Relaxed crystal structures

SrCaN2 (C2/m), relaxed in r2SCAN:
{"group": "C2/m", "cell": {"a": 13.347, "b": 3.723, "c": 6.478, "beta": 99.12}, "sites": [["Sr", "4i", 0.1387, 0, 0.3965], ["Ca", "4i", 0.3334, 0, 0.1266], ["N", "4i", 0.2593, 0, 0.7624], ["N", "4i", 0.4736, 0, 0.412]]}

SrCaCo4As4 (P4/mmm), relaxed in r2SCAN:
{"group": "P4/mmm", "cell": {"a": 3.998, "c": 10.747}, "sites": [["Sr", "1a", 0, 0, 0], ["Ca", "1d", 0.5, 0.5, 0.5], ["Co", "4i", 0, 0.5, 0.2642], ["As", "2h", 0.5, 0.5, 0.1555], ["As", "2g", 0, 0, 0.3699]]}

SrCaRu4As4 (P4/mmm), relaxed in r2SCAN:
{"group": "P4/mmm", "cell": {"a": 4.176, "c": 10.889}, "sites": [["Sr", "1a", 0, 0, 0], ["Ca", "1d", 0.5, 0.5, 0.5], ["Ru", "4i", 0, 0.5, 0.2625], ["As", "2h", 0.5, 0.5, 0.1496], ["As", "2g", 0, 0, 0.3718]]}

SrCaRh4As4 (P4/mmm), relaxed in r2SCAN:
{"group": "P4/mmm", "cell": {"a": 4.045, "c": 11.729}, "sites": [["Sr", "1a", 0, 0, 0], ["Ca", "1d", 0.5, 0.5, 0.5], ["Rh", "4i", 0, 0.5, 0.2597], ["As", "2h", 0.5, 0.5, 0.1421], ["As", "2g", 0, 0, 0.3773]]}

SrCaRh4Ge4 (P4/mmm), no spin, relaxed in r2SCAN:
{"group": "P4/mmm", "cell": {"a": 4.17, "c": 10.621}, "sites": [["Sr", "1a", 0, 0, 0], ["Ca", "1d", 0.5, 0.5, 0.5], ["Rh", "4i", 0, 0.5, 0.2569], ["Ge", "2h", 0.5, 0.5, 0.137], ["Ge", "2g", 0, 0, 0.3765]]}

SrCaRu4As4 (Cmmm), relaxed in r2SCAN:
{"group": "Cmmm", "cell": {"a": 10.825, "b": 5.913, "c": 5.914}, "sites": [["Sr", "2a", 0, 0, 0], ["Ca", "2c", 0.5, 0, 0.5], ["Ru", "8m", 0.25, 0.25, 0.2518], ["As", "4g", 0.3608, 0, 0], ["As", "4h", 0.1376, 0, 0.5]]}

SrCaOs4As4 (Cmmm), relaxed in r2SCAN:
{"group": "Cmmm", "cell": {"a": 10.953, "b": 5.943, "c": 5.945}, "sites": [["Sr", "2a", 0, 0, 0], ["Ca", "2c", 0.5, 0, 0.5], ["Os", "8m", 0.25, 0.25, 0.2517], ["As", "4g", 0.3604, 0, 0], ["As", "4h", 0.1382, 0, 0.5]]}

SrCaOs4As4 (P4/mmm), no spin, relaxed in r2SCAN:
{"group": "P4/mmm", "cell": {"a": 4.206, "c": 10.863}, "sites": [["Sr", "1a", 0, 0, 0], ["Ca", "1d", 0.5, 0.5, 0.5], ["Os", "4i", 0, 0.5, 0.2635], ["As", "2h", 0.5, 0.5, 0.1493], ["As", "2g", 0, 0, 0.3727]]}

SrCaRh4B4 (F222), relaxed in r2SCAN:
{"group": "F222", "cell": {"a": 5.98, "b": 9.314, "c": 10.575}, "sites": [["Sr", "4a", 0, 0, 0], ["Ca", "4c", 0.25, 0.25, 0.25], ["Rh", "8g", 0, 0, 0.3685], ["Rh", "8h", 0.25, 0.25, 0.6203], ["B", "8f", 0, 0.327, 0], ["B", "8i", 0.25, 0.5752, 0.25]]}

SrCaRu4As4 (C2/m), relaxed in r2SCAN:
{"group": "C2/m", "cell": {"a": 11.566, "b": 4.183, "c": 8.373, "beta": 111.13}, "sites": [["Sr", "2a", 0, 0, 0], ["Ca", "2c", 0, 0, 0.5], ["Ru", "4i", 0.2487, 0, 0.8739], ["Ru", "4i", 0.2516, 0, 0.3762], ["As", "4i", 0.3622, 0, 0.1811], ["As", "4i", 0.3614, 0, 0.6801]]}

SrCaFe4As4 (Cmmm), relaxed in r2SCAN:
{"group": "Cmmm", "cell": {"a": 12.476, "b": 5.68, "c": 5.449}, "sites": [["Sr", "2a", 0, 0, 0], ["Ca", "2c", 0.5, 0, 0.5], ["Fe", "8m", 0.25, 0.25, 0.249], ["As", "4g", 0.3647, 0, 0], ["As", "4h", 0.1368, 0, 0.5]]}
